Relaxed structures: Sr2LaAgF8

In Sr2LaAgF8, every La atom was replaced by Sc, Y or Lu. Each began in the structure of Sr2LaAgF8, and the atoms and the lattice relaxed within its symmetry.

Sr2LaAgF8 (I4/mmm), relaxed in WC (GPAW):
{"group": "I4/mmm", "cell": {"a": 5.765, "c": 11.45}, "sites": [["Ag", "2a", 0, 0, 0], ["F", "16m", 0.2387, 0.2387, 0.3747], ["La", "2b", 0, 0, 0.5], ["Sr", "4d", 0, 0.5, 0.25]]}

Sr2LaAgF8 (I4/mmm), relaxed in MS0 (VASP):
{"group": "I4/mmm", "cell": {"a": 5.822, "c": 11.529}, "sites": [["Ag", "2a", 0, 0, 0], ["F", "16m", 0.2372, 0.2372, 0.375], ["La", "2b", 0, 0, 0.5], ["Sr", "4d", 0, 0.5, 0.25]]}

Sr2LaAgF8 (I4/mmm), relaxed in r2SCAN+D3(BJ)-ATM (our DFT code):
{"group": "I4/mmm", "cell": {"a": 5.776, "c": 11.487}, "sites": [["Ag", "2a", 0, 0, 0], ["F", "16m", 0.2393, 0.2393, 0.3746], ["La", "2b", 0, 0, 0.5], ["Sr", "4d", 0, 0.5, 0.25]]}

Sr2LaAgF8 (I4/mmm), relaxed in HSE06 (VASP):
{"group": "I4/mmm", "cell": {"a": 5.834, "c": 11.548}, "sites": [["Ag", "2a", 0, 0, 0], ["F", "16m", 0.2366, 0.2366, 0.3747], ["La", "2b", 0, 0, 0.5], ["Sr", "4d", 0, 0.5, 0.25]]}

Sr2ScAgF8 (I4/mmm), unstable to distortion according to a learned potential, relaxed in PBEsol (our DFT code):
{"group": "I4/mmm", "cell": {"a": 5.638, "c": 10.735}, "sites": [["Ag", "2a", 0, 0, 0], ["F", "16m", 0.2222, 0.2222, 0.3831], ["Sc", "2b", 0, 0, 0.5], ["Sr", "4d", 0, 0.5, 0.25]]}

Sr2ScAgF8 (I4/mmm), unstable to distortion according to a learned potential, relaxed in MS0 (VASP):
{"group": "I4/mmm", "cell": {"a": 5.698, "c": 10.84}, "sites": [["Ag", "2a", 0, 0, 0], ["F", "16m", 0.2215, 0.2215, 0.3831], ["Sc", "2b", 0, 0, 0.5], ["Sr", "4d", 0, 0.5, 0.25]]}

Sr2ScAgF8 (I4/mmm), unstable to distortion according to a learned potential, relaxed in r2SCAN+D3(BJ)-ATM (our DFT code):
{"group": "I4/mmm", "cell": {"a": 5.646, "c": 10.762}, "sites": [["Ag", "2a", 0, 0, 0], ["F", "16m", 0.2223, 0.2223, 0.3833], ["Sc", "2b", 0, 0, 0.5], ["Sr", "4d", 0, 0.5, 0.25]]}

Sr2ScAgF8 (I4/mmm), unstable to distortion according to a learned potential, relaxed in HSE06 (VASP):
{"group": "I4/mmm", "cell": {"a": 5.704, "c": 10.836}, "sites": [["Ag", "2a", 0, 0, 0], ["F", "16m", 0.2208, 0.2208, 0.3829], ["Sc", "2b", 0, 0, 0.5], ["Sr", "4d", 0, 0.5, 0.25]]}

Sr2YAgF8 (I4/mmm), relaxed in PBEsol (our DFT code):
{"group": "I4/mmm", "cell": {"a": 5.704, "c": 11.055}, "sites": [["Ag", "2a", 0, 0, 0], ["F", "16m", 0.23, 0.23, 0.3792], ["Sr", "4d", 0, 0.5, 0.25], ["Y", "2b", 0, 0, 0.5]]}

Sr2YAgF8 (I4/mmm), relaxed in MS0 (VASP):
{"group": "I4/mmm", "cell": {"a": 5.763, "c": 11.155}, "sites": [["Ag", "2a", 0, 0, 0], ["F", "16m", 0.2291, 0.2291, 0.3793], ["Sr", "4d", 0, 0.5, 0.25], ["Y", "2b", 0, 0, 0.5]]}

Sr2YAgF8 (I4/mmm), relaxed in r2SCAN+D3(BJ)-ATM (our DFT code):
{"group": "I4/mmm", "cell": {"a": 5.714, "c": 11.089}, "sites": [["Ag", "2a", 0, 0, 0], ["F", "16m", 0.2304, 0.2304, 0.3793], ["Sr", "4d", 0, 0.5, 0.25], ["Y", "2b", 0, 0, 0.5]]}

Sr2YAgF8 (I4/mmm), relaxed in HSE06 (VASP):
{"group": "I4/mmm", "cell": {"a": 5.768, "c": 11.154}, "sites": [["Ag", "2a", 0, 0, 0], ["F", "16m", 0.2283, 0.2283, 0.3792], ["Sr", "4d", 0, 0.5, 0.25], ["Y", "2b", 0, 0, 0.5]]}

Sr2LuAgF8 (I4/mmm), relaxed in PBEsol (our DFT code):
{"group": "I4/mmm", "cell": {"a": 5.688, "c": 10.971}, "sites": [["Ag", "2a", 0, 0, 0], ["F", "16m", 0.228, 0.228, 0.3802], ["Lu", "2b", 0, 0, 0.5], ["Sr", "4d", 0, 0.5, 0.25]]}

Sr2LuAgF8 (I4/mmm), relaxed in WC (GPAW):
{"group": "I4/mmm", "cell": {"a": 5.689, "c": 10.982}, "sites": [["Ag", "2a", 0, 0, 0], ["F", "16m", 0.2283, 0.2283, 0.3802], ["Lu", "2b", 0, 0, 0.5], ["Sr", "4d", 0, 0.5, 0.25]]}

Sr2LuAgF8 (I4/mmm), relaxed in MS0 (VASP):
{"group": "I4/mmm", "cell": {"a": 5.742, "c": 11.048}, "sites": [["Ag", "2a", 0, 0, 0], ["F", "16m", 0.2265, 0.2265, 0.3806], ["Lu", "2b", 0, 0, 0.5], ["Sr", "4d", 0, 0.5, 0.25]]}

Sr2LuAgF8 (I4/mmm), relaxed in r2SCAN+D3(BJ)-ATM (our DFT code):
{"group": "I4/mmm", "cell": {"a": 5.696, "c": 10.992}, "sites": [["Ag", "2a", 0, 0, 0], ["F", "16m", 0.228, 0.228, 0.3805], ["Lu", "2b", 0, 0, 0.5], ["Sr", "4d", 0, 0.5, 0.25]]}

Sr2LuAgF8 (I4/mmm), relaxed in HSE06 (VASP):
{"group": "I4/mmm", "cell": {"a": 5.757, "c": 11.093}, "sites": [["Ag", "2a", 0, 0, 0], ["F", "16m", 0.227, 0.227, 0.3798], ["Lu", "2b", 0, 0, 0.5], ["Sr", "4d", 0, 0.5, 0.25]]}
